Relaxed point defects in Mg4ZnSe5 (R3m)

Each is one defect in a periodic cell, named by the atoms that it adds and removes. Nearby atoms may have rearranged, and its site needn't be the most stable one. Unless it was free, the lattice is the bulk crystal's, which may come from another functional.

Zn in place of one Se atom (Mg28Se34Zn8, charge -3, atomic moments summing to 0.3 μB), relaxed in r2SCAN+rVV10:
70
Lattice="-8.2926 -7.1816 0 2.0732 -10.7724 0 0 -2.3939 16.9885" pbc="T T T"
Se -4.137 -11.955 0.849
Se 0.016 -11.945 0.824
Se -4.178 -4.767 0.805
Se -6.215 -15.543 0.851
Se -6.225 -8.367 0.873
Se -2.081 -8.369 0.877
Se -0.01 -4.78 0.876
Mg 0.061 -11.944 3.403
Mg -6.206 -8.394 3.449
Mg -4.168 -4.764 3.388
Mg -6.215 -15.471 3.451
Mg -4.23 -12.015 3.456
Mg -2.077 -8.385 3.469
Mg 0.082 -4.846 3.473
Se -2.033 -13.127 4.173
Se -6.219 -5.991 4.224
Se -2.102 -5.962 4.237
Se -4.14 -9.596 4.299
Se 0.017 -9.567 4.28
Se 0.02 -2.417 4.271
Se -6.215 -13.182 4.383
Zn -1.996 -13.18 6.647
Zn -4.161 -16.757 6.719
Zn -2.167 -5.989 6.718
Zn -4.23 -9.651 6.807
Zn -0.045 -9.587 6.783
Zn 0.131 -2.423 6.78
Se -6.222 -17.975 7.422
Se -3.938 -14.424 7.385
Se -2.011 -3.575 7.438
Se -6.204 -10.874 7.513
Se -2.087 -10.832 7.469
Se -4.212 -7.23 7.477
Se -0.286 -7.28 7.559
Zn -6.254 -14.027 8.583
Mg -5.97 -17.612 10.023
Mg -3.917 -14.607 9.98
Mg -6.138 -10.962 10.049
Mg -2.019 -10.731 10.047
Mg -1.972 -3.37 10.005
Mg -4.299 -7.144 10.056
Mg -0.238 -7.153 10.229
Zn -6.229 -15.188 10.723
Se -3.986 -12.07 10.923
Se 0.143 -11.768 10.888
Se -6.248 -8.512 10.93
Se -1.791 -15.556 10.959
Se -2.305 -8.403 11.005
Se -0.063 -4.671 10.976
Mg -6.357 -15.431 13.208
Mg -4.17 -11.986 13.444
Mg 0.007 -11.906 13.426
Mg -2.118 -15.538 13.472
Mg -2.103 -8.381 13.521
Mg -6.238 -8.338 13.454
Mg -0.018 -4.77 13.493
Se -4.233 -16.699 14.321
Se -6.24 -13.112 14.445
Se -2.056 -13.134 14.376
Se -4.189 -9.585 14.409
Se -0.018 -9.547 14.42
Se -2.106 -5.97 14.415
Se -0.019 -2.359 14.391
Mg -6.205 -20.317 16.932
Mg -4.18 -16.722 16.87
Mg -2.074 -13.144 16.935
Mg -6.227 -13.156 16.969
Mg -4.158 -9.575 16.952
Mg -0.003 -9.564 16.958
Mg -2.073 -5.976 16.96
